Relaxed structures from a DFT study of a free-standing 0.44 nm thick (111) film of Rh (Fm-3m); 2 atomic layers

They can include metastable forms, forms that only their symmetry keeps from distorting, and reference structures, such as a clean host or a free molecule. Many lattices were held, and may come from another functional.

A film (2 Rh atoms), relaxed in PBEsol:
2
Lattice="2.6902 0 0 1.3451 2.3298 0 0 0 17.2" pbc="T T F"
Rh 1.345 0.777 7.55
Rh 0 0 9.65

A film (2 Rh atoms), relaxed in r2SCAN:
2
Lattice="2.6902 0 0 1.3451 2.3298 0 0 0 17.2" pbc="T T F"
Rh 1.345 0.777 7.543
Rh 0 0 9.657

A film (2 Rh atoms, net moment 1 μB), relaxed in r2SCAN:
2
Lattice="2.6902 0 0 1.3451 2.3298 0 0 0 17.2" pbc="T T F"
Rh 1.345 0.777 7.535
Rh 0 0 9.665
